Relaxed surfaces of VIn3O6 (Ia-3)

Miller indices refer to the conventional cell with roughly a = 10.0 Å. A slab's termination, or an adsorbate's site, needn't be the most stable one. Unless it was free, the lattice is the bulk crystal's, which may come from another functional.

A (111) slab with H added as an adsorbate (HIn48O96V16, net moment 1 μB), relaxed in r2SCAN+U with the first 46 atoms held:
161
Lattice="14.12 0 0 7.06 12.2283 0 0 0 25.2237" pbc="T T F"
O 9.004 1.057 6.048
O 10.555 3.848 6.049
O 12.235 1.143 6.053
O 7.006 3.853 6.332
O 13.968 4.238 6.332
O 17.887 10.238 6.343
O 3.749 4.052 6.482
O 15.77 6.959 6.47
O 5.224 7.324 6.474
O 5.3 1.339 6.612
O 12.662 6.989 6.566
O 6.798 10.018 6.606
In 15.908 4.867 6.795
In 5.493 5.219 6.801
In 17.457 8.243 6.79
V 10.598 2.032 6.888
In 8.848 4.713 6.946
In 13.799 2.212 6.956
In 16.209 11.399 6.954
In 7.328 1.891 7.081
In 12.111 4.942 7.072
In 19.421 11.5 7.084
V 3.629 2.134 7.183
V 14.17 8.016 7.169
V 6.939 8.175 7.186
In 10.943 7.958 7.323
In 8.512 10.997 7.344
In 12.344 11.59 7.348
O 9.054 8.872 7.428
O 12.498 9.499 7.426
O 10.237 12.189 7.41
O 1.733 2.687 7.506
O 7.407 6.258 7.52
O 15.592 9.389 7.496
O 14.186 0.334 7.942
O 10.305 5.974 7.858
O 14.391 12.012 7.953
O 10.641 0.251 8.054
O 9.02 2.885 8.068
O 12.127 2.969 8.07
O 5.092 5.179 8.91
O 16.056 5.231 8.904
O 17.683 7.897 8.895
O 3.853 2.119 9.097
O 14.04 7.832 9.088
O 6.836 8.384 9.1
O 6.728 1.928 9.441
O 12.441 5.46 9.393
O 19.686 10.963 9.409
O 10.934 8.09 9.476
O 8.673 10.92 9.479
O 12.195 11.48 9.484
In 3.23 0.105 9.735
In 1.982 3.199 9.693
In 6.83 6.236 9.706
In 8.901 8.848 9.735
In 15.896 8.91 9.683
In 12.593 9.37 9.74
V 7.066 0.032 9.937
V 3.531 6.114 9.894
V 10.624 6.079 9.926
V 21.146 12.2 9.927
In 8.593 2.859 10.118
In 5.321 3.338 10.114
In 12.311 3.357 10.113
In 14.35 5.957 10.126
In 19.154 9.048 10.123
In 17.938 12.095 10.103
O 8.965 0.726 10.436
O 1.52 1.257 10.418
O 12.524 1.259 10.431
O 10.268 4.172 10.397
O 8.749 6.805 10.448
O 14.428 10.265 10.453
O 17.322 10.06 10.705
O 14.385 3.86 10.771
O 7.12 4.418 10.765
O 3.508 4.291 10.879
O 5.121 7.004 10.901
O 16.067 7.048 10.897
O 9.062 9.304 11.822
O 12.143 9.251 11.848
O 10.627 12.073 11.82
O 6.803 0.213 11.973
O 10.891 6.246 12.01
O 7.026 11.873 11.955
O 5.526 2.825 12.27
O 8.676 2.812 12.306
O 12.217 3.34 12.301
O 13.793 6.031 12.31
O 19.463 9.514 12.264
O 17.98 12.119 12.33
In 1.753 0.747 12.59
In 8.877 0.705 12.609
In 12.6 1.199 12.606
In 10.314 4.214 12.608
In 9.056 7.262 12.616
In 13.885 10.346 12.611
V 14.123 4.037 12.784
V 7.086 4.087 12.773
V 10.584 10.207 12.832
V 17.618 10.215 12.795
In 5.074 0.888 13.013
In 3.839 3.984 12.981
In 15.64 6.938 12.994
In 12.315 7.39 13.039
In 5.258 7.463 13.005
In 7.294 10.064 13.03
O 16.053 4.828 13.239
O 14.457 2.136 13.294
O 8.542 5.325 13.314
O 5.46 5.377 13.256
O 17.313 8.199 13.259
O 15.796 10.83 13.352
O 3.208 1.978 13.634
O 7.287 7.958 13.574
O 14.162 8.457 13.672
O 9.106 11.141 13.808
O 12.162 11.073 13.815
O 10.546 8.351 13.86
O 9.091 1.108 14.65
O 12.15 1.23 14.664
O 6.971 3.673 14.733
O 10.569 3.988 14.705
O 13.88 4.29 14.773
O 17.943 10.32 14.879
O 6.751 10.145 15.132
O 5.338 1.373 15.2
O 3.887 4.097 15.314
O 15.722 6.805 15.313
O 12.555 6.91 15.323
O 5.062 7.402 15.322
In 15.926 4.716 15.379
In 5.611 5.284 15.406
In 17.312 8.329 15.41
V 3.436 1.951 15.543
In 8.751 4.756 15.536
In 13.875 2.187 15.647
V 7.167 8.13 15.639
V 14.084 8.281 15.585
In 16.152 11.356 15.645
In 7.392 1.838 15.742
V 10.595 2.048 15.847
In 12.118 4.9 15.795
In 19.413 11.6 15.766
In 10.798 8.207 15.941
In 8.625 11.116 15.923
In 12.336 11.469 15.922
O 1.767 2.747 16.132
O 7.348 6.143 16.192
O 15.582 9.305 16.157
O 3.319 0.05 16.26
O 12.524 9.386 16.278
O 14.173 0.258 16.432
O 8.955 9.051 16.37
O 14.295 12.062 16.387
O 8.968 2.935 16.633
O 10.644 0.237 16.68
O 12.19 3.041 16.705
O 10.338 6.113 16.651
H 10.029 6.055 17.564

A (111) slab with H added as an adsorbate (HIn48O96V16, net moment 0.2 μB), relaxed in r2SCAN+U with the first 46 atoms held:
161
Lattice="14.12 0 0 7.06 12.2283 0 0 0 25.2237" pbc="T T F"
O 9.004 1.057 6.048
O 10.555 3.848 6.049
O 12.235 1.143 6.053
O 7.006 3.853 6.332
O 13.968 4.238 6.332
O 17.887 10.238 6.343
O 3.749 4.052 6.482
O 15.77 6.959 6.47
O 5.224 7.324 6.474
O 5.3 1.339 6.612
O 12.662 6.989 6.566
O 6.798 10.018 6.606
In 15.908 4.867 6.795
In 5.493 5.219 6.801
In 17.457 8.243 6.79
V 10.598 2.032 6.888
In 8.848 4.713 6.946
In 13.799 2.212 6.956
In 16.209 11.399 6.954
In 7.328 1.891 7.081
In 12.111 4.942 7.072
In 19.421 11.5 7.084
V 3.629 2.134 7.183
V 14.17 8.016 7.169
V 6.939 8.175 7.186
In 10.943 7.958 7.323
In 8.512 10.997 7.344
In 12.344 11.59 7.348
O 9.054 8.872 7.428
O 12.498 9.499 7.426
O 10.237 12.189 7.41
O 1.733 2.687 7.506
O 7.407 6.258 7.52
O 15.592 9.389 7.496
O 14.186 0.334 7.942
O 10.305 5.974 7.858
O 14.391 12.012 7.953
O 10.641 0.251 8.054
O 9.02 2.885 8.068
O 12.127 2.969 8.07
O 5.092 5.179 8.91
O 16.056 5.231 8.904
O 17.683 7.897 8.895
O 3.853 2.119 9.097
O 14.04 7.832 9.088
O 6.836 8.384 9.1
O 6.728 1.933 9.447
O 12.442 5.461 9.393
O 19.685 10.965 9.416
O 10.93 8.092 9.48
O 8.669 10.922 9.484
O 12.195 11.485 9.489
In 3.229 0.103 9.734
In 1.981 3.196 9.691
In 6.831 6.234 9.699
In 8.896 8.848 9.73
In 15.898 8.911 9.684
In 12.598 9.371 9.734
V 7.066 0.034 9.936
V 3.529 6.113 9.889
V 10.63 6.08 9.922
V 21.143 12.205 9.924
In 8.593 2.863 10.118
In 5.318 3.338 10.117
In 12.312 3.359 10.111
In 14.354 5.957 10.125
In 19.155 9.049 10.115
In 17.934 12.097 10.103
O 8.965 0.733 10.443
O 1.53 1.253 10.432
O 12.519 1.262 10.429
O 10.267 4.176 10.4
O 8.75 6.801 10.448
O 14.435 10.272 10.449
O 17.33 10.056 10.719
O 14.386 3.856 10.774
O 7.116 4.422 10.779
O 3.507 4.288 10.882
O 5.123 7.01 10.896
O 16.075 7.047 10.9
O 9.006 9.299 11.834
O 12.157 9.253 11.84
O 10.61 12.021 11.84
O 6.799 0.215 11.974
O 10.901 6.249 12.011
O 7.006 11.886 11.954
O 5.526 2.823 12.287
O 8.668 2.823 12.313
O 12.217 3.341 12.302
O 13.8 6.027 12.307
O 19.484 9.504 12.286
O 17.974 12.122 12.332
In 1.74 0.741 12.595
In 8.87 0.714 12.615
In 12.589 1.205 12.607
In 10.316 4.215 12.608
In 9.075 7.257 12.594
In 13.887 10.344 12.611
V 14.126 4.037 12.784
V 7.079 4.092 12.773
V 10.586 10.199 12.828
V 17.611 10.225 12.804
In 5.074 0.876 13.022
In 3.828 3.973 12.981
In 15.643 6.935 12.998
In 12.331 7.392 13.032
In 5.221 7.454 12.986
In 7.286 10.077 13.019
O 14.45 2.136 13.304
O 16.052 4.824 13.253
O 8.551 5.339 13.323
O 5.449 5.38 13.25
O 17.309 8.21 13.271
O 15.795 10.841 13.36
O 3.206 1.959 13.632
O 7.286 7.92 13.627
O 14.17 8.455 13.678
O 10.551 8.386 13.843
O 9.028 11.13 13.823
O 12.17 11.064 13.828
O 9.077 1.129 14.658
O 12.141 1.214 14.667
O 10.574 3.983 14.704
O 6.975 3.725 14.768
O 13.884 4.285 14.778
O 17.936 10.333 14.885
O 5.334 1.383 15.214
O 6.725 10.038 15.225
O 3.889 4.101 15.32
O 15.726 6.812 15.321
O 12.545 6.907 15.307
O 5.093 7.433 15.308
In 15.923 4.718 15.399
In 5.599 5.309 15.392
In 17.308 8.339 15.427
V 3.435 1.945 15.545
In 8.766 4.774 15.532
V 7.177 8.132 15.535
In 13.877 2.173 15.627
V 14.089 8.28 15.59
In 16.136 11.371 15.653
In 7.384 1.862 15.764
V 10.591 2.055 15.849
In 12.128 4.891 15.797
In 19.385 11.597 15.789
In 10.815 8.194 15.93
In 8.631 11.096 15.931
In 12.344 11.467 15.933
O 1.768 2.727 16.13
O 7.369 6.273 16.109
O 15.57 9.321 16.162
O 3.314 0.03 16.262
O 8.909 8.979 16.292
O 12.521 9.381 16.296
O 14.163 0.222 16.398
O 14.291 12.084 16.41
O 8.962 2.966 16.648
O 10.324 6.109 16.65
O 10.622 0.251 16.694
O 12.19 3.021 16.697
H 10.012 6.075 17.563

A (111) slab with H added as an adsorbate (HIn48O96V16, net moment 0.1 μB), relaxed in r2SCAN+U with the first 46 atoms held:
161
Lattice="14.12 0 0 7.06 12.2283 0 0 0 25.2237" pbc="T T F"
O 9.004 1.057 6.048
O 10.555 3.848 6.049
O 12.235 1.143 6.053
O 7.006 3.853 6.332
O 13.968 4.238 6.332
O 17.887 10.238 6.343
O 3.749 4.052 6.482
O 15.77 6.959 6.47
O 5.224 7.324 6.474
O 5.3 1.339 6.612
O 12.662 6.989 6.566
O 6.798 10.018 6.606
In 15.908 4.867 6.795
In 5.493 5.219 6.801
In 17.457 8.243 6.79
V 10.598 2.032 6.888
In 8.848 4.713 6.946
In 13.799 2.212 6.956
In 16.209 11.399 6.954
In 7.328 1.891 7.081
In 12.111 4.942 7.072
In 19.421 11.5 7.084
V 3.629 2.134 7.183
V 14.17 8.016 7.169
V 6.939 8.175 7.186
In 10.943 7.958 7.323
In 8.512 10.997 7.344
In 12.344 11.59 7.348
O 9.054 8.872 7.428
O 12.498 9.499 7.426
O 10.237 12.189 7.41
O 1.733 2.687 7.506
O 7.407 6.258 7.52
O 15.592 9.389 7.496
O 14.186 0.334 7.942
O 10.305 5.974 7.858
O 14.391 12.012 7.953
O 10.641 0.251 8.054
O 9.02 2.885 8.068
O 12.127 2.969 8.07
O 5.092 5.179 8.91
O 16.056 5.231 8.904
O 17.683 7.897 8.895
O 3.853 2.119 9.097
O 14.04 7.832 9.088
O 6.836 8.384 9.1
O 12.439 5.462 9.389
O 19.686 10.968 9.416
O 6.724 1.93 9.453
O 10.936 8.091 9.485
O 8.669 10.92 9.488
O 12.192 11.496 9.486
In 3.225 0.106 9.738
In 1.983 3.198 9.695
In 6.833 6.23 9.7
In 8.9 8.848 9.737
In 15.899 8.909 9.689
In 12.609 9.387 9.698
V 7.065 0.032 9.941
V 3.531 6.114 9.893
V 10.618 6.064 9.916
V 21.138 12.207 9.926
In 8.59 2.861 10.121
In 5.32 3.34 10.128
In 12.311 3.36 10.108
In 14.362 5.953 10.112
In 19.157 9.049 10.111
In 17.928 12.096 10.102
O 8.957 0.724 10.444
O 1.527 1.256 10.437
O 12.512 1.26 10.43
O 10.263 4.171 10.406
O 8.747 6.808 10.454
O 14.438 10.271 10.453
O 17.334 10.055 10.712
O 14.388 3.86 10.775
O 7.118 4.422 10.782
O 3.507 4.292 10.889
O 5.124 7.008 10.892
O 16.075 7.05 10.911
O 12.167 9.3 11.791
O 10.598 12.027 11.849
O 9.021 9.302 11.854
O 6.791 0.199 11.986
O 10.882 6.228 11.993
O 6.999 11.899 11.955
O 5.525 2.83 12.3
O 8.662 2.805 12.31
O 12.222 3.34 12.286
O 13.793 6.051 12.273
O 19.483 9.502 12.279
O 17.956 12.116 12.335
In 8.855 0.7 12.62
In 1.728 0.758 12.605
In 12.577 1.206 12.607
In 10.318 4.182 12.637
In 9.071 7.243 12.612
In 13.879 10.327 12.639
V 14.107 4.048 12.79
V 7.093 4.087 12.794
In 12.313 7.455 12.833
V 10.579 10.221 12.827
V 17.611 10.217 12.799
In 5.076 0.885 13.033
In 3.821 3.988 12.994
In 15.627 6.948 13.02
In 5.226 7.449 12.978
In 7.279 10.087 13.022
O 14.439 2.16 13.323
O 16.033 4.829 13.261
O 8.573 5.324 13.328
O 5.456 5.381 13.254
O 17.312 8.211 13.264
O 15.777 10.786 13.369
O 3.204 1.968 13.634
O 7.29 7.926 13.624
O 10.618 8.373 13.836
O 14.027 8.359 13.817
O 9.012 11.15 13.829
O 12.155 11.056 13.825
O 9.043 1.09 14.662
O 12.147 1.192 14.66
O 10.6 3.818 14.697
O 7.011 3.735 14.776
O 13.824 4.387 14.758
O 17.93 10.339 14.872
O 5.332 1.382 15.214
O 6.692 10.059 15.192
O 3.887 4.116 15.325
O 15.815 6.83 15.301
O 5.119 7.428 15.303
In 15.895 4.738 15.409
In 5.635 5.291 15.394
In 17.361 8.349 15.426
V 3.44 1.958 15.543
V 7.143 8.139 15.535
In 13.862 2.175 15.629
In 8.87 4.826 15.574
In 16.126 11.356 15.667
In 7.383 1.866 15.773
V 10.579 2.033 15.841
V 14.191 8.228 15.763
In 19.379 11.595 15.793
In 12.11 4.849 15.901
In 10.678 8.226 15.95
In 8.604 11.134 15.932
In 12.326 11.424 15.93
O 1.749 2.743 16.097
O 7.388 6.293 16.091
O 10.516 6.176 16.15
O 3.316 0.027 16.261
O 8.822 9.039 16.313
O 12.464 9.283 16.266
O 15.643 9.3 16.251
O 14.147 0.232 16.426
O 14.262 12.052 16.399
O 13.356 6.64 16.639
O 10.61 0.229 16.691
O 8.969 2.961 16.65
O 12.21 2.961 16.728
H 12.854 6.965 17.398

A (111) slab with H added as an adsorbate (HIn48O96V16, net moment 0.9 μB), relaxed in r2SCAN+U with the first 46 atoms held:
161
Lattice="14.12 0 0 7.06 12.2283 0 0 0 25.2237" pbc="T T F"
O 9.004 1.057 6.048
O 10.555 3.848 6.049
O 12.235 1.143 6.053
O 7.006 3.853 6.332
O 13.968 4.238 6.332
O 17.887 10.238 6.343
O 3.749 4.052 6.482
O 15.77 6.959 6.47
O 5.224 7.324 6.474
O 5.3 1.339 6.612
O 12.662 6.989 6.566
O 6.798 10.018 6.606
In 15.908 4.867 6.795
In 5.493 5.219 6.801
In 17.457 8.243 6.79
V 10.598 2.032 6.888
In 8.848 4.713 6.946
In 13.799 2.212 6.956
In 16.209 11.399 6.954
In 7.328 1.891 7.081
In 12.111 4.942 7.072
In 19.421 11.5 7.084
V 3.629 2.134 7.183
V 14.17 8.016 7.169
V 6.939 8.175 7.186
In 10.943 7.958 7.323
In 8.512 10.997 7.344
In 12.344 11.59 7.348
O 9.054 8.872 7.428
O 12.498 9.499 7.426
O 10.237 12.189 7.41
O 1.733 2.687 7.506
O 7.407 6.258 7.52
O 15.592 9.389 7.496
O 14.186 0.334 7.942
O 10.305 5.974 7.858
O 14.391 12.012 7.953
O 10.641 0.251 8.054
O 9.02 2.885 8.068
O 12.127 2.969 8.07
O 5.092 5.179 8.91
O 16.056 5.231 8.904
O 17.683 7.897 8.895
O 3.853 2.119 9.097
O 14.04 7.832 9.088
O 6.836 8.384 9.1
O 6.725 1.934 9.442
O 12.443 5.458 9.393
O 19.684 10.963 9.411
O 10.933 8.09 9.475
O 8.669 10.923 9.48
O 12.194 11.487 9.485
In 3.227 0.105 9.736
In 1.982 3.198 9.695
In 6.833 6.233 9.709
In 8.899 8.847 9.73
In 15.897 8.907 9.681
In 12.596 9.372 9.727
V 7.067 0.04 9.931
V 3.533 6.112 9.894
V 10.626 6.082 9.927
V 21.142 12.203 9.926
In 8.586 2.868 10.119
In 5.319 3.34 10.127
In 12.309 3.359 10.111
In 14.353 5.953 10.127
In 19.155 9.045 10.117
In 17.934 12.095 10.097
O 8.967 0.735 10.434
O 1.525 1.255 10.434
O 12.516 1.261 10.427
O 10.263 4.176 10.401
O 8.753 6.803 10.449
O 14.436 10.277 10.433
O 17.324 10.056 10.712
O 14.385 3.852 10.779
O 7.115 4.42 10.78
O 3.506 4.292 10.886
O 5.125 7.009 10.906
O 16.077 7.046 10.898
O 9.039 9.311 11.815
O 12.16 9.254 11.824
O 10.614 12.034 11.833
O 6.803 0.223 11.969
O 10.902 6.252 12.015
O 7.004 11.883 11.951
O 5.523 2.828 12.291
O 8.663 2.808 12.316
O 12.212 3.337 12.299
O 13.8 6.025 12.302
O 19.465 9.519 12.269
O 17.971 12.117 12.324
In 1.734 0.741 12.6
In 8.877 0.716 12.604
In 12.582 1.203 12.601
In 10.301 4.217 12.606
In 9.073 7.264 12.614
In 13.875 10.349 12.58
V 14.107 4.043 12.791
V 7.092 4.099 12.803
V 10.592 10.2 12.828
V 17.622 10.215 12.785
In 5.07 0.884 13.016
In 3.829 3.983 12.989
In 15.647 6.938 12.994
In 12.336 7.403 13.031
In 5.261 7.464 13.007
In 7.306 10.057 13.001
O 16.036 4.817 13.248
O 14.425 2.124 13.33
O 8.552 5.336 13.321
O 5.45 5.381 13.27
O 17.317 8.219 13.274
O 15.785 10.84 13.336
O 3.196 1.966 13.629
O 7.3 7.948 13.589
O 14.199 8.48 13.637
O 10.563 8.405 13.837
O 9.05 11.145 13.813
O 12.181 11.075 13.813
O 9.125 1.063 14.682
O 12.084 1.164 14.675
O 10.547 3.882 14.663
O 7.001 3.715 14.776
O 13.839 4.281 14.793
O 17.901 10.369 14.91
O 6.726 10.068 15.127
O 5.329 1.381 15.21
O 12.659 6.93 15.237
O 3.874 4.096 15.316
O 15.729 6.806 15.301
O 5.081 7.448 15.312
In 15.897 4.713 15.388
In 5.6 5.294 15.416
In 17.306 8.321 15.428
V 3.427 1.952 15.54
In 16.037 11.293 15.546
In 13.85 2.185 15.619
In 8.813 4.852 15.617
V 7.185 8.12 15.619
V 14.063 8.282 15.551
In 7.39 1.864 15.729
In 19.447 11.55 15.687
V 10.584 2.155 15.783
In 12.037 4.945 15.771
In 10.775 8.087 15.939
In 8.632 11.091 15.915
In 12.313 11.448 15.92
O 1.748 2.728 16.122
O 7.312 6.226 16.183
O 15.582 9.3 16.182
O 3.304 0.045 16.26
O 8.898 9.001 16.299
O 12.479 9.361 16.255
O 14.142 0.231 16.404
O 10.364 6.087 16.405
O 14.281 12.081 16.39
O 8.988 2.936 16.628
O 12.134 3.017 16.658
O 10.635 0.188 16.807
H 10.604 0.247 17.768

A (111) slab with H added as an adsorbate (HIn48O96V16, net moment 0.1 μB), relaxed in r2SCAN+U with the first 46 atoms held:
161
Lattice="14.12 0 0 7.06 12.2283 0 0 0 25.2237" pbc="T T F"
O 9.004 1.057 6.048
O 10.555 3.848 6.049
O 12.235 1.143 6.053
O 7.006 3.853 6.332
O 13.968 4.238 6.332
O 17.887 10.238 6.343
O 3.749 4.052 6.482
O 15.77 6.959 6.47
O 5.224 7.324 6.474
O 5.3 1.339 6.612
O 12.662 6.989 6.566
O 6.798 10.018 6.606
In 15.908 4.867 6.795
In 5.493 5.219 6.801
In 17.457 8.243 6.79
V 10.598 2.032 6.888
In 8.848 4.713 6.946
In 13.799 2.212 6.956
In 16.209 11.399 6.954
In 7.328 1.891 7.081
In 12.111 4.942 7.072
In 19.421 11.5 7.084
V 3.629 2.134 7.183
V 14.17 8.016 7.169
V 6.939 8.175 7.186
In 10.943 7.958 7.323
In 8.512 10.997 7.344
In 12.344 11.59 7.348
O 9.054 8.872 7.428
O 12.498 9.499 7.426
O 10.237 12.189 7.41
O 1.733 2.687 7.506
O 7.407 6.258 7.52
O 15.592 9.389 7.496
O 14.186 0.334 7.942
O 10.305 5.974 7.858
O 14.391 12.012 7.953
O 10.641 0.251 8.054
O 9.02 2.885 8.068
O 12.127 2.969 8.07
O 5.092 5.179 8.91
O 16.056 5.231 8.904
O 17.683 7.897 8.895
O 3.853 2.119 9.097
O 14.04 7.832 9.088
O 6.836 8.384 9.1
O 6.725 1.936 9.447
O 12.444 5.458 9.392
O 19.685 10.965 9.416
O 10.931 8.09 9.478
O 8.668 10.923 9.484
O 12.195 11.489 9.488
In 3.228 0.104 9.736
In 1.982 3.197 9.693
In 6.834 6.232 9.703
In 8.897 8.846 9.726
In 15.897 8.908 9.682
In 12.596 9.372 9.726
V 7.066 0.04 9.931
V 3.531 6.112 9.889
V 10.63 6.081 9.923
V 21.142 12.206 9.923
In 8.587 2.869 10.118
In 5.318 3.339 10.127
In 12.311 3.36 10.11
In 14.354 5.954 10.127
In 19.155 9.046 10.112
In 17.933 12.097 10.097
O 8.967 0.736 10.437
O 1.528 1.255 10.438
O 12.515 1.262 10.427
O 10.264 4.175 10.402
O 8.754 6.8 10.447
O 14.436 10.277 10.436
O 17.329 10.054 10.719
O 14.386 3.852 10.781
O 7.115 4.422 10.787
O 3.506 4.289 10.887
O 5.124 7.012 10.9
O 16.081 7.045 10.9
O 9.005 9.298 11.824
O 12.152 9.26 11.827
O 10.609 12.023 11.842
O 6.802 0.224 11.97
O 10.909 6.249 12.013
O 6.999 11.89 11.952
O 5.528 2.83 12.304
O 8.66 2.812 12.319
O 12.215 3.339 12.299
O 13.801 6.026 12.301
O 19.479 9.512 12.285
O 17.971 12.119 12.327
In 1.732 0.745 12.599
In 8.873 0.72 12.607
In 12.579 1.207 12.601
In 10.304 4.216 12.605
In 9.085 7.257 12.601
In 13.874 10.351 12.583
V 14.107 4.046 12.791
V 7.09 4.103 12.797
V 10.588 10.197 12.831
V 17.616 10.223 12.791
In 5.071 0.881 13.022
In 3.823 3.979 12.988
In 15.645 6.938 12.995
In 12.338 7.404 13.031
In 5.225 7.456 12.99
In 7.3 10.067 12.992
O 14.424 2.124 13.335
O 16.035 4.816 13.255
O 8.551 5.343 13.321
O 5.448 5.381 13.262
O 17.309 8.231 13.277
O 15.787 10.843 13.34
O 3.197 1.963 13.632
O 7.287 7.919 13.616
O 14.199 8.482 13.637
O 10.555 8.407 13.834
O 9.026 11.135 13.815
O 12.182 11.074 13.821
O 9.119 1.071 14.685
O 12.082 1.162 14.676
O 10.551 3.886 14.663
O 7.011 3.744 14.799
O 13.841 4.281 14.797
O 17.902 10.375 14.918
O 5.332 1.385 15.216
O 12.648 6.932 15.229
O 6.729 10.04 15.178
O 3.877 4.106 15.322
O 15.727 6.813 15.302
O 5.081 7.444 15.296
In 15.895 4.719 15.397
In 5.598 5.305 15.401
In 17.303 8.327 15.435
V 3.428 1.953 15.543
V 7.189 8.123 15.534
In 13.853 2.185 15.614
In 8.822 4.854 15.619
V 14.066 8.285 15.552
In 16.034 11.302 15.555
In 7.389 1.872 15.741
In 19.44 11.554 15.699
V 10.584 2.155 15.782
In 12.042 4.944 15.777
In 10.783 8.082 15.941
In 8.64 11.088 15.92
In 12.32 11.447 15.928
O 1.751 2.726 16.123
O 7.321 6.291 16.138
O 15.575 9.309 16.185
O 3.305 0.038 16.261
O 8.887 8.983 16.26
O 12.48 9.359 16.265
O 14.146 0.223 16.392
O 10.362 6.084 16.414
O 14.281 12.089 16.406
O 8.992 2.942 16.635
O 12.135 3.012 16.657
O 10.631 0.198 16.814
H 10.599 0.27 17.773

A (111) slab with H added as an adsorbate (HIn48O96V16), relaxed in r2SCAN+U with the first 46 atoms held:
161
Lattice="14.12 0 0 7.06 12.2283 0 0 0 25.2237" pbc="T T F"
O 9.004 1.057 6.048
O 10.555 3.848 6.049
O 12.235 1.143 6.053
O 7.006 3.853 6.332
O 13.968 4.238 6.332
O 17.887 10.238 6.343
O 3.749 4.052 6.482
O 15.77 6.959 6.47
O 5.224 7.324 6.474
O 5.3 1.339 6.612
O 12.662 6.989 6.566
O 6.798 10.018 6.606
In 15.908 4.867 6.795
In 5.493 5.219 6.801
In 17.457 8.243 6.79
V 10.598 2.032 6.888
In 8.848 4.713 6.946
In 13.799 2.212 6.956
In 16.209 11.399 6.954
In 7.328 1.891 7.081
In 12.111 4.942 7.072
In 19.421 11.5 7.084
V 3.629 2.134 7.183
V 14.17 8.016 7.169
V 6.939 8.175 7.186
In 10.943 7.958 7.323
In 8.512 10.997 7.344
In 12.344 11.59 7.348
O 9.054 8.872 7.428
O 12.498 9.499 7.426
O 10.237 12.189 7.41
O 1.733 2.687 7.506
O 7.407 6.258 7.52
O 15.592 9.389 7.496
O 14.186 0.334 7.942
O 10.305 5.974 7.858
O 14.391 12.012 7.953
O 10.641 0.251 8.054
O 9.02 2.885 8.068
O 12.127 2.969 8.07
O 5.092 5.179 8.91
O 16.056 5.231 8.904
O 17.683 7.897 8.895
O 3.853 2.119 9.097
O 14.04 7.832 9.088
O 6.836 8.384 9.1
O 6.724 1.938 9.448
O 12.428 5.47 9.381
O 19.684 10.972 9.422
O 10.925 8.088 9.481
O 8.663 10.922 9.485
O 12.193 11.486 9.486
In 3.228 0.1 9.731
In 1.979 3.194 9.689
In 6.831 6.231 9.703
In 8.894 8.845 9.734
In 15.898 8.908 9.684
In 12.595 9.369 9.726
V 7.062 0.037 9.928
V 3.527 6.111 9.888
V 10.626 6.076 9.926
V 21.14 12.208 9.925
In 8.59 2.867 10.119
In 5.317 3.341 10.132
In 12.323 3.371 10.1
In 14.35 5.949 10.116
In 19.155 9.049 10.114
In 17.931 12.099 10.103
O 8.962 0.732 10.434
O 1.53 1.247 10.437
O 12.509 1.276 10.447
O 10.279 4.161 10.419
O 14.434 10.276 10.434
O 8.749 6.795 10.459
O 14.382 3.859 10.726
O 17.329 10.06 10.714
O 7.116 4.423 10.794
O 3.502 4.286 10.899
O 5.12 7.008 10.895
O 16.076 7.041 10.904
O 8.993 9.296 11.833
O 12.156 9.253 11.824
O 10.608 12.006 11.837
O 6.789 0.215 11.962
O 10.901 6.235 12.022
O 6.992 11.894 11.96
O 5.527 2.824 12.309
O 8.665 2.812 12.314
O 12.266 3.386 12.314
O 13.788 6.001 12.284
O 19.48 9.503 12.28
O 17.971 12.13 12.343
In 1.741 0.727 12.586
In 8.855 0.704 12.6
In 12.587 1.204 12.608
In 10.307 4.199 12.624
In 9.076 7.248 12.612
In 13.882 10.343 12.588
V 14.094 4.037 12.79
V 7.088 4.09 12.8
V 10.581 10.188 12.831
V 17.607 10.218 12.798
In 5.069 0.869 13.02
In 3.812 3.967 12.995
In 15.637 6.921 12.991
In 5.22 7.45 12.986
In 12.337 7.406 13.011
In 7.281 10.068 13.015
O 14.471 2.139 13.338
O 15.978 4.763 13.271
O 5.444 5.373 13.253
O 17.307 8.205 13.259
O 15.792 10.835 13.343
O 8.574 5.323 13.359
O 3.196 1.945 13.631
O 7.281 7.913 13.626
O 14.201 8.465 13.623
O 10.549 8.401 13.828
O 9.011 11.131 13.821
O 12.174 11.059 13.819
O 9.001 1.083 14.65
O 12.149 1.251 14.681
O 10.597 3.782 14.689
O 7.001 3.738 14.804
O 13.819 4.21 14.917
O 17.922 10.334 14.877
O 5.316 1.372 15.215
O 12.64 6.93 15.195
O 6.706 10.047 15.211
O 3.873 4.102 15.3
O 15.726 6.797 15.282
O 5.077 7.431 15.298
In 15.896 4.709 15.427
In 5.599 5.303 15.395
In 17.3 8.33 15.416
V 3.432 1.927 15.545
V 7.169 8.119 15.542
V 14.066 8.29 15.544
In 13.95 2.126 15.554
In 8.812 4.803 15.621
In 16.085 11.332 15.636
In 12.032 4.956 15.714
In 7.34 1.849 15.77
V 10.481 1.987 15.784
In 19.373 11.586 15.763
In 10.772 8.065 15.929
In 8.618 11.069 15.925
In 12.314 11.421 15.931
O 7.33 6.281 16.131
O 1.788 2.72 16.176
O 15.571 9.301 16.17
O 3.295 0.016 16.254
O 8.885 8.965 16.264
O 12.472 9.332 16.263
O 14.141 0.217 16.414
O 10.365 6.039 16.396
O 14.251 12.058 16.418
O 10.589 0.241 16.656
O 8.958 2.901 16.654
O 12.157 3.002 16.819
H 12.117 2.919 17.777
